Relaxed surfaces of Al2SbAs (P-4m2)

Miller indices refer to the conventional cell with roughly a = 4.2 Å, c = 6.0 Å. A slab's termination, or an adsorbate's site, needn't be the most stable one. Unless it was free, the lattice is the bulk crystal's, which may come from another functional.

A (001) slab (12 Al, 6 As and 6 Sb atoms), relaxed in r2SCAN+rVV10:
24
Lattice="5.907 0 0 0 5.907 0 0 0 32.0412" pbc="T T F"
Sb 0 0 6.809
Al 1.088 1.088 8.819
Al 4.819 4.819 8.819
As 2.954 0 10.076
As 0 2.954 10.076
Al 4.411 1.496 11.463
Al 1.496 4.411 11.463
Sb 0 0 13.035
Sb 2.954 2.954 13.081
Al 1.465 1.465 14.653
Al 4.442 4.442 14.653
As 2.954 0 16.021
As 0 2.954 16.021
Al 4.418 1.489 17.388
Al 1.489 4.418 17.388
Sb 0 0 18.96
Sb 2.954 2.954 19.006
Al 1.458 1.458 20.578
Al 4.449 4.449 20.578
As 2.954 0 21.965
As 0 2.954 21.965
Al 4.042 1.865 23.222
Al 1.865 4.042 23.222
Sb 2.954 2.954 25.233

A (100) slab (12 Al, 6 As and 6 Sb atoms), relaxed in r2SCAN+rVV10 with the first 8 atoms held:
24
Lattice="4.1769 0 0 0 5.9204 0 0 0 37.253" pbc="T T F"
Sb 0 0 15.494
Al 2.088 1.594 15.494
As 2.088 2.96 17.582
Al 0 4.327 17.582
Sb 0 0 19.671
Al 2.088 1.594 19.671
As 2.088 2.96 21.759
Al 0 4.327 21.759
Sb 0 5.775 6.79
Al 2.088 1.1 7.755
Al 0 4.368 9.066
As 2.088 2.99 9.303
Sb 0 5.907 11.255
Al 2.088 1.6 11.376
As 2.088 2.977 13.433
Al 0 4.345 13.381
Al 2.088 1.594 23.843
Sb 0 0 23.854
As 2.088 2.953 25.924
Al 0 4.326 25.947
Al 2.088 1.621 28.039
Sb 0 0.022 28.059
Al 0 3.914 29.694
As 2.088 2.756 30.227

A (112) slab (20 Al, 10 As and 10 Sb atoms), relaxed in r2SCAN+rVV10 with the first 10 atoms held:
40
Lattice="5.907 0 0 0 8.3633 0 0 0 33.2578" pbc="T T F"
Al 1.477 0.104 13.573
Al 4.43 2.039 15.503
As 0 0.028 15.583
Sb 0 4.21 15.583
Al 4.43 6.381 15.664
Al 1.477 8.316 17.594
Sb 2.954 2.124 17.674
As 2.954 6.306 17.674
Al 1.477 4.295 17.755
Al 4.43 6.23 19.685
Sb 0.226 4.264 6.853
As 0.144 8.28 7.109
Al 5.009 2.03 7.688
Al 4.773 6.321 7.769
Al 1.488 8.272 9.178
Sb 2.937 2.12 9.28
Al 1.409 4.285 9.258
As 2.932 6.256 9.37
Sb 0.024 0.029 11.386
As 0.01 4.179 11.365
Al 4.456 6.202 11.36
Al 4.41 2.186 11.484
Al 1.472 4.119 13.395
As 2.952 2.112 13.501
Sb 2.949 6.292 13.503
Sb 5.903 0.042 19.755
As 5.906 4.222 19.757
Al 4.426 2.215 19.863
Al 1.456 4.148 21.774
Al 1.503 0.132 21.898
As 2.964 2.154 21.893
Sb 2.977 6.305 21.872
As 5.886 0.078 23.887
Al 4.363 2.049 24
Sb 5.891 4.213 23.977
Al 4.441 6.425 24.08
Al 1.82 0.012 25.489
Al 2.055 4.304 25.57
As 3.097 6.417 26.148
Sb 3.18 2.07 26.404
